Relaxed structures: TiN(001) on TaN-ended TaN(11−21) (ε-TaN structure)

The metal film is strained to fit the substrate, and the learned potential PET-MAD placed it. DFT then relaxed the substrate's upper half and the film's two nearest planes, with the rest of the film rigid.

The substrate's slab alone (30 N and 30 Ta atoms), relaxed in r2SCAN+rVV10:
60
Lattice="5.9465 0 0 -1.6911 11.7721 0 0 0 28.6069" pbc="T T F"
N 4.218 2.735 5.5
N 3.372 8.621 5.5
N 1.261 1.68 6.33
Ta 4.178 4.463 6.257
N 0.416 7.566 6.33
Ta 3.333 10.348 6.257
N 3.668 0.062 6.574
N 2.823 5.948 6.574
Ta 5.208 1.657 6.729
Ta 4.363 7.543 6.729
Ta 0.792 5.702 6.825
Ta -0.053 11.588 6.825
Ta 2.24 2.652 7.735
Ta 1.394 8.538 7.735
N 5.058 5.81 8.11
N 4.213 11.696 8.11
N 4.017 1.968 8.535
N 1.384 4.321 8.486
N 3.172 7.854 8.535
N 0.539 10.207 8.486
Ta 5.268 3.783 8.735
Ta 3.004 5.747 8.731
Ta 4.422 9.669 8.735
Ta 2.158 11.633 8.731
Ta 0.846 0.976 9.685
Ta 0 6.862 9.685
N 3.636 4.202 10.105
N 2.791 10.088 10.105
N 2.614 0.349 10.457
N -0.016 2.622 10.471
N 1.768 6.235 10.457
N -0.862 8.508 10.471
Ta 3.816 2.13 10.663
Ta 1.577 4.08 10.658
Ta 2.971 8.016 10.663
Ta 0.731 9.966 10.658
Ta 4.526 5.214 11.635
Ta 3.681 11.1 11.635
N 2.259 2.595 12.105
N 1.414 8.482 12.105
N 4.49 1.013 12.363
N 0.373 4.581 12.362
N 3.645 6.899 12.363
N -0.472 10.467 12.362
Ta 2.395 0.5 12.614
Ta 0.161 2.434 12.616
Ta 1.549 6.386 12.614
Ta -0.684 8.32 12.616
Ta 3.181 3.662 13.612
Ta 2.336 9.548 13.612
N 0.767 0.878 13.938
N -0.078 6.764 13.938
Ta 4.693 0.767 14.376
N 4.934 2.94 14.389
Ta 0.1 4.75 14.375
N 2.214 5.297 14.387
Ta 3.847 6.654 14.376
N 4.089 8.826 14.389
Ta -0.746 10.636 14.375
N 1.369 11.183 14.387

The strained film alone (32 N and 32 Ti atoms), relaxed in r2SCAN+rVV10:
64
Lattice="5.9465 0 0 -1.6911 11.7721 0 0 0 28.6069" pbc="T T F"
N 0.604 0.489 16.521
N 3.577 0.489 16.521
N 0.924 3.432 16.521
N 3.898 3.432 16.521
N 1.245 6.375 16.521
N 4.218 6.375 16.521
N 1.566 9.318 16.521
N 4.539 9.318 16.521
Ti 2.251 1.96 16.692
Ti 5.224 1.96 16.692
Ti -0.402 4.904 16.692
Ti 2.571 4.904 16.692
Ti -0.081 7.846 16.692
Ti 2.892 7.846 16.692
Ti 0.239 10.79 16.692
Ti 3.213 10.79 16.692
Ti 0.604 0.489 18.706
Ti 3.577 0.489 18.706
N 2.251 1.961 18.7
N 5.225 1.961 18.7
Ti 0.925 3.432 18.706
Ti 3.898 3.432 18.706
N -0.401 4.904 18.7
N 2.572 4.904 18.7
Ti 1.245 6.375 18.706
Ti 4.218 6.375 18.706
N -0.081 7.847 18.7
N 2.892 7.847 18.7
Ti 1.566 9.318 18.706
Ti 4.539 9.318 18.706
N 0.24 10.79 18.7
N 3.213 10.79 18.7
N 0.603 0.488 20.844
N 3.576 0.488 20.844
Ti 2.25 1.96 20.844
Ti 5.223 1.96 20.844
N 0.923 3.431 20.844
N 3.897 3.431 20.844
Ti -0.403 4.903 20.844
Ti 2.57 4.903 20.844
N 1.244 6.374 20.844
N 4.217 6.374 20.844
Ti -0.082 7.846 20.844
Ti 2.891 7.846 20.844
N 1.564 9.317 20.844
N 4.538 9.317 20.844
Ti 0.238 10.789 20.844
Ti 3.211 10.789 20.844
Ti 0.603 0.488 22.956
Ti 3.576 0.488 22.956
N 2.25 1.96 22.956
N 5.223 1.96 22.956
Ti 0.923 3.431 22.956
Ti 3.897 3.431 22.956
N -0.403 4.903 22.956
N 2.57 4.903 22.956
Ti 1.244 6.374 22.956
Ti 4.217 6.374 22.956
N -0.082 7.846 22.956
N 2.891 7.846 22.956
Ti 1.564 9.317 22.956
Ti 4.538 9.317 22.956
N 0.238 10.789 22.956
N 3.211 10.789 22.956
